Relaxed structures from a DFT study of these cases:
- Os (P63/mmc)
- pseudomorphic Os on bare TiN(111), ending in Ti

They can include metastable forms and reference structures, such as a clean host or a free molecule. Learned potentials proposed many of the starting structures, and made any amorphous part.

Whole layers (N3OOsTi4), relaxed in r2SCAN+rVV10 with the first 4 atoms held:
9
Lattice="2.5869 -1.4935 0 0 2.9871 0 0 0 30.2" pbc="T T F"
O 0 0 2
Ti 1.725 0 2.95
N 0.862 1.494 4.169
Ti 0 0 5.389
N 1.725 0 6.611
Ti 0.862 1.494 7.847
N 0 0 9.027
Ti 1.725 0 10.325
Os 0 0 12.195

Whole layers (N3OOsTi4), relaxed in r2SCAN+rVV10 with the first 4 atoms held:
9
Lattice="2.5869 -1.4935 0 0 2.9871 0 0 0 30.2" pbc="T T F"
O 0 0 2
Ti 1.725 0 2.95
N 0.862 1.494 4.169
Ti 0 0 5.389
N 1.725 0 6.605
Ti 0.862 1.494 7.827
N 0 0 9.062
Ti 1.725 0 10.203
Os 1.725 0 12.396

Whole layers (N3OOsTi4), relaxed in r2SCAN+rVV10 with the first 4 atoms held:
9
Lattice="2.5869 -1.4935 0 0 2.9871 0 0 0 30.2" pbc="T T F"
O 0 0 2
Ti 1.725 0 2.95
N 0.862 1.494 4.169
Ti 0 0 5.389
N 1.725 0 6.607
Ti 0.862 1.494 7.812
N 0 0 9.045
Ti 1.726 -0.003 10.3
Os 0.86 1.497 12.153

Whole layers (N3OOsTi4), relaxed in PBEsol with the first 4 atoms held:
9
Lattice="2.5869 -1.4935 0 0 2.9871 0 0 0 30.2" pbc="T T F"
O 0 0 2
Ti 1.725 0 2.95
N 0.862 1.494 4.169
Ti 0 0 5.389
N 1.725 0 6.592
Ti 0.862 1.494 7.791
N 0 0 9.018
Ti 1.725 0 10.241
Os 0.862 1.493 12.11

Whole layers (N3OOsTi4), relaxed in rev-vdW-DF2 with the first 4 atoms held:
9
Lattice="2.5869 -1.4935 0 0 2.9871 0 0 0 30.2" pbc="T T F"
O 0 0 2
Ti 1.725 0 2.95
N 0.862 1.494 4.169
Ti 0 0 5.389
N 1.725 0 6.611
Ti 0.862 1.494 7.823
N 0 0 9.06
Ti 1.725 0 10.296
Os 0.862 1.493 12.179

Whole layers (N3OOsTi4), relaxed in RPBE with the first 4 atoms held:
9
Lattice="2.5869 -1.4935 0 0 2.9871 0 0 0 30.2" pbc="T T F"
O 0 0 2
Ti 1.725 0 2.95
N 0.862 1.494 4.169
Ti 0 0 5.389
N 1.725 0 6.641
Ti 0.862 1.494 7.879
N 0 0 9.13
Ti 1.725 0 10.387
Os 0.862 1.493 12.3

Whole layers (N3OOs2Ti4), relaxed in r2SCAN+rVV10 with the first 4 atoms held:
10
Lattice="2.5869 -1.4935 0 0 2.9871 0 0 0 30.2" pbc="T T F"
O 0 0 2
Ti 1.725 0 2.95
N 0.862 1.494 4.169
Ti 0 0 5.389
N 1.725 0 6.617
Ti 0.862 1.494 7.843
N 0 0 9.08
Ti 1.725 0 10.219
Os 0.862 1.493 12.431
Os 0 0 14.365

Whole layers (N3OOs2Ti4), relaxed in r2SCAN+rVV10 with the first 4 atoms held:
10
Lattice="2.5869 -1.4935 0 0 2.9871 0 0 0 30.2" pbc="T T F"
O 0 0 2
Ti 1.725 0 2.95
N 0.862 1.494 4.169
Ti 0 0 5.389
N 1.724 0 6.62
Ti 0.862 1.493 7.844
N 0 0 9.07
Ti 1.724 -0.001 10.234
Os 0.863 1.494 12.391
Os 1.725 0.001 14.326

Whole layers (N3OOs2Ti4), relaxed in r2SCAN+rVV10 with the first 4 atoms held:
10
Lattice="2.5869 -1.4935 0 0 2.9871 0 0 0 30.2" pbc="T T F"
O 0 0 2
Ti 1.725 0 2.95
N 0.862 1.494 4.169
Ti 0 0 5.389
N 1.726 0.003 6.623
Ti 0.868 1.503 7.869
N 0.001 0.002 9.059
Ti 1.726 0.002 10.233
Os 2.446 1.249 12.48
Os 0.741 1.284 14.411

Whole layers (N3OOs2Ti4), relaxed in r2SCAN+rVV10 with the first 4 atoms held:
10
Lattice="2.5869 -1.4935 0 0 2.9871 0 0 0 30.2" pbc="T T F"
O 0 0 2
Ti 1.725 0 2.95
N 0.862 1.494 4.169
Ti 0 0 5.389
N 1.724 0 6.626
Ti 0.862 1.494 7.875
N 0 0 9.055
Ti 1.725 0 10.246
Os 2.585 -1.491 12.444
Os 1.723 0.002 14.37

Whole layers (N3OOs2Ti4), relaxed in r2SCAN+rVV10 with the first 4 atoms held:
10
Lattice="2.5869 -1.4935 0 0 2.9871 0 0 0 30.2" pbc="T T F"
O 0 0 2
Ti 1.725 0 2.95
N 0.862 1.494 4.169
Ti 0 0 5.389
N 1.726 -0.002 6.623
Ti 0.867 1.485 7.869
N 0.001 2.986 9.059
Ti 1.725 -0.001 10.233
Os 2.444 -1.246 12.481
Os 0.74 1.705 14.412

Whole layers (N3OOs2Ti4), relaxed in PBEsol with the first 4 atoms held:
10
Lattice="2.5869 -1.4935 0 0 2.9871 0 0 0 30.2" pbc="T T F"
O 0 0 2
Ti 1.725 0 2.95
N 0.862 1.494 4.169
Ti 0 0 5.389
N 1.725 0 6.607
Ti 0.862 1.494 7.823
N 0 0 9.043
Ti 1.724 0 10.183
Os 0.862 1.493 12.354
Os 1.725 0 14.279

Whole layers (N3OOs2Ti4), relaxed in rev-vdW-DF2 with the first 4 atoms held:
10
Lattice="2.5869 -1.4935 0 0 2.9871 0 0 0 30.2" pbc="T T F"
O 0 0 2
Ti 1.725 0 2.95
N 0.862 1.494 4.169
Ti 0 0 5.389
N 1.725 0 6.625
Ti 0.862 1.494 7.853
N 0 0 9.083
Ti 1.724 0 10.241
Os 0.862 1.493 12.417
Os 1.725 0 14.369

Whole layers (N3OOs2Ti4), relaxed in RPBE with the first 4 atoms held:
10
Lattice="2.5869 -1.4935 0 0 2.9871 0 0 0 30.2" pbc="T T F"
O 0 0 2
Ti 1.725 0 2.95
N 0.862 1.494 4.169
Ti 0 0 5.389
N 1.725 0 6.656
Ti 0.862 1.494 7.903
N 0 0 9.151
Ti 1.725 0 10.328
Os 0.862 1.493 12.548
Os 1.725 0 14.518

Whole layers (N3OOs3Ti4), relaxed in r2SCAN+rVV10 with the first 4 atoms held:
11
Lattice="2.5869 -1.4935 0 0 2.9871 0 0 0 30.2" pbc="T T F"
O 0 0 2
Ti 1.725 0 2.95
N 0.862 1.494 4.169
Ti 0 0 5.389
N 1.725 0 6.621
Ti 0.862 1.494 7.875
N 0 0 9.052
Ti 1.724 0 10.234
Os 2.587 -1.493 12.45
Os 1.724 0 14.471
Os 2.587 -1.494 16.402

Whole layers (N3OOs3Ti4), relaxed in r2SCAN+rVV10 with the first 4 atoms held:
11
Lattice="2.5869 -1.4935 0 0 2.9871 0 0 0 30.2" pbc="T T F"
O 0 0 2
Ti 1.725 0 2.95
N 0.862 1.494 4.169
Ti 0 0 5.389
N 1.725 0 6.614
Ti 0.862 1.494 7.833
N 0 0 9.07
Ti 1.725 0 10.249
Os 0.862 1.493 12.313
Os 0 0 14.462
Os 1.725 0 16.409

Whole layers (N3OOs3Ti4), relaxed in r2SCAN+rVV10 with the first 4 atoms held:
11
Lattice="2.5869 -1.4935 0 0 2.9871 0 0 0 30.2" pbc="T T F"
O 0 0 2
Ti 1.725 0 2.95
N 0.862 1.494 4.169
Ti 0 0 5.389
N 1.724 0 6.618
Ti 0.862 1.494 7.844
N 2.587 -1.493 9.078
Ti 1.724 0 10.229
Os 0.861 1.497 12.389
Os 2.585 -1.49 14.438
Os 0.861 1.497 16.364

Whole layers (N3OOs3Ti4), relaxed in r2SCAN+rVV10 with the first 4 atoms held:
11
Lattice="2.5869 -1.4935 0 0 2.9871 0 0 0 30.2" pbc="T T F"
O 0 0 2
Ti 1.725 0 2.95
N 0.862 1.494 4.169
Ti 0 0 5.389
N 1.724 0 6.613
Ti 0.862 1.493 7.831
N 0 2.987 9.066
Ti 1.724 0 10.251
Os 0.863 1.491 12.303
Os 1.725 -0.003 14.447
Os 0.001 2.984 16.391

Whole layers (N3OOs3Ti4), relaxed in r2SCAN+rVV10 with the first 4 atoms held:
11
Lattice="2.5869 -1.4935 0 0 2.9871 0 0 0 30.2" pbc="T T F"
O 0 0 2
Ti 1.725 0 2.95
N 0.862 1.494 4.169
Ti 0 0 5.389
N 1.725 0 6.622
Ti 0.863 1.495 7.873
N 0 0 9.057
Ti 1.724 -0.002 10.232
Os 2.568 1.454 12.452
Os 0.844 1.456 14.486
Os 2.568 1.455 16.417

Whole layers (N3OOs3Ti4), relaxed in r2SCAN+rVV10 with the first 4 atoms held:
11
Lattice="2.5869 -1.4935 0 0 2.9871 0 0 0 30.2" pbc="T T F"
O 0 0 2
Ti 1.725 0 2.95
N 0.862 1.494 4.169
Ti 0 0 5.389
N 1.725 0 6.617
Ti 0.862 1.494 7.844
N 0 0 9.071
Ti 1.725 0 10.227
Os 0.862 1.493 12.384
Os 1.724 0 14.419
Os 0.862 1.493 16.35

Whole layers (N3OOs3Ti4), relaxed in PBEsol with the first 4 atoms held:
11
Lattice="2.5869 -1.4935 0 0 2.9871 0 0 0 30.2" pbc="T T F"
O 0 0 2
Ti 1.725 0 2.95
N 0.862 1.494 4.169
Ti 0 0 5.389
N 1.725 0 6.604
Ti 0.862 1.494 7.824
N 0 0 9.044
Ti 1.725 0 10.177
Os 0.862 1.493 12.347
Os 1.725 0 14.373
Os 0.862 1.494 16.301

Whole layers (N3OOs3Ti4), relaxed in rev-vdW-DF2 with the first 4 atoms held:
11
Lattice="2.5869 -1.4935 0 0 2.9871 0 0 0 30.2" pbc="T T F"
O 0 0 2
Ti 1.725 0 2.95
N 0.862 1.494 4.169
Ti 0 0 5.389
N 1.725 0 6.622
Ti 0.862 1.494 7.853
N 0 0 9.083
Ti 1.725 0 10.234
Os 0.862 1.493 12.409
Os 1.725 0 14.461
Os 0.862 1.493 16.412

Whole layers (N3OOs3Ti4), relaxed in RPBE with the first 4 atoms held:
11
Lattice="2.5869 -1.4935 0 0 2.9871 0 0 0 30.2" pbc="T T F"
O 0 0 2
Ti 1.725 0 2.95
N 0.862 1.494 4.169
Ti 0 0 5.389
N 1.725 0 6.653
Ti 0.862 1.494 7.905
N 0 0 9.152
Ti 1.725 0 10.323
Os 0.862 1.493 12.54
Os 1.725 0 14.613
Os 0.862 1.493 16.585
